Relaxed crystal structures

Ag3(SO4)4 (P-1), relaxed in r2SCAN:
{"group": "P-1", "cell": {"a": 7.832, "b": 5.473, "c": 7.721, "alpha": 87.62, "beta": 98.15, "gamma": 88.2}, "sites": [["Ag", "1a", 0, 0, 0], ["Ag", "1f", 0.5, 0, 0.5], ["Ag", "1g", 0, 0.5, 0.5], ["S", "2i", 0.7325, 0.8438, 0.2476], ["S", "2i", 0.2368, 0.3475, 0.2447], ["O", "2i", 0.7507, -0.0034, 0.0894], ["O", "2i", 0.7284, 0.0076, 0.4029], ["O", "2i", 0.586, 0.6935, 0.232], ["O", "2i", 0.9074, 0.7068, 0.283], ["O", "2i", 0.2277, 0.502, 0.0895], ["O", "2i", 0.2277, 0.4915, 0.4087], ["O", "2i", 0.0959, 0.1708, 0.2403], ["O", "2i", 0.4108, 0.2163, 0.2799]]}

Ag3(SO4)4 (I-42d), relaxed in r2SCAN:
{"group": "I-42d", "cell": {"a": 10.511, "c": 10.49}, "sites": [["Ag", "4a", 0, 0, 0], ["Ag", "8d", 0.6223, 0.25, 0.125], ["S", "16e", 0.7061, 0.9626, 0.0859], ["O", "16e", 0.6265, 0.8809, 0.0104], ["O", "16e", 0.6257, 0.0582, 0.1572], ["O", "16e", 0.7786, 0.885, 0.1833], ["O", "16e", 0.8006, 0.0331, 0.0088]]}

Ag3(SO4)4 (P-1), relaxed in r2SCAN:
{"group": "P-1", "cell": {"a": 10.378, "b": 4.74, "c": 7.768, "alpha": 80.9, "beta": 80.85, "gamma": 116.76}, "sites": [["Ag", "1a", 0, 0, 0], ["Ag", "2i", 0.2555, 0.6117, 0.4095], ["S", "2i", 0.7782, 0.0147, 0.3226], ["S", "2i", 0.2867, 0.2241, 0.1425], ["O", "2i", 0.8677, 0.1949, 0.1336], ["O", "2i", 0.8582, 0.2119, 0.4473], ["O", "2i", 0.6268, -0.0507, 0.3603], ["O", "2i", 0.7995, 0.716, 0.3515], ["O", "2i", 0.3538, 0.4082, -0.0418], ["O", "2i", 0.3558, 0.4031, 0.2771], ["O", "2i", 0.1237, 0.1111, 0.2005], ["O", "2i", 0.3145, 0.9347, 0.1684]]}
